Relaxed crystal structures

GeSb2Te4 (R-3m), relaxed in vdW-DF3-opt2:
{"group": "R-3m", "cell": {"a": 4.284, "c": 40.858}, "sites": [["Sb", "6c", 0, 0, 0.4239], ["Ge", "3a", 0, 0, 0], ["Te", "6c", 0, 0, 0.1327], ["Te", "6c", 0, 0, 0.292]]}

GeAs2Te4 (R-3m), relaxed in vdW-DF3-opt2:
{"group": "R-3m", "cell": {"a": 4.117, "c": 39.603}, "sites": [["As", "6c", 0, 0, 0.4245], ["Ge", "3a", 0, 0, 0], ["Te", "6c", 0, 0, 0.1309], ["Te", "6c", 0, 0, 0.2889]]}

GeAs2Te4 (R3m), relaxed in vdW-DF3-opt2:
{"group": "R3m", "cell": {"a": 4.112, "c": 39.992}, "sites": [["As", "3a", 0, 0, 0], ["As", "3a", 0, 0, 0.425], ["Ge", "3a", 0, 0, 0.5723], ["Te", "3a", 0, 0, 0.7114], ["Te", "3a", 0, 0, 0.1309], ["Te", "3a", 0, 0, 0.2931], ["Te", "3a", 0, 0, 0.8682]]}

GeAs2Te4 (C2/m), relaxed in vdW-DF3-opt2:
{"group": "C2/m", "cell": {"a": 13.922, "b": 4.092, "c": 7.094, "beta": 99.57}, "sites": [["Ge", "2d", 0, 0.5, 0.5], ["As", "4i", 0.2265, 0, 0.7381], ["Te", "4i", 0.1254, 0, 0.3683], ["Te", "4i", 0.3804, 0, 0.12]]}

GeAs2Te4 (C2/m), relaxed in vdW-DF3-opt2:
{"group": "C2/m", "cell": {"a": 14.108, "b": 4.104, "c": 10.256, "beta": 138.1}, "sites": [["Ge", "2a", 0, 0, 0], ["As", "4i", 0.8389, 0, 0.4211], ["Te", "4i", 0.2875, 0, 0.1893], ["Te", "4i", 0.582, 0, 0.2755]]}

GeAs2Te4 (R3m), relaxed in vdW-DF3-opt2:
{"group": "R3m", "cell": {"a": 4.107, "c": 39.009}, "sites": [["Te", "3a", 0, 0, 0], ["Te", "3a", 0, 0, 0.718], ["Te", "3a", 0, 0, 0.4341], ["As", "3a", 0, 0, 0.1553], ["As", "3a", 0, 0, 0.8533], ["Te", "3a", 0, 0, 0.5763], ["Ge", "3a", 0, 0, 0.2826]]}
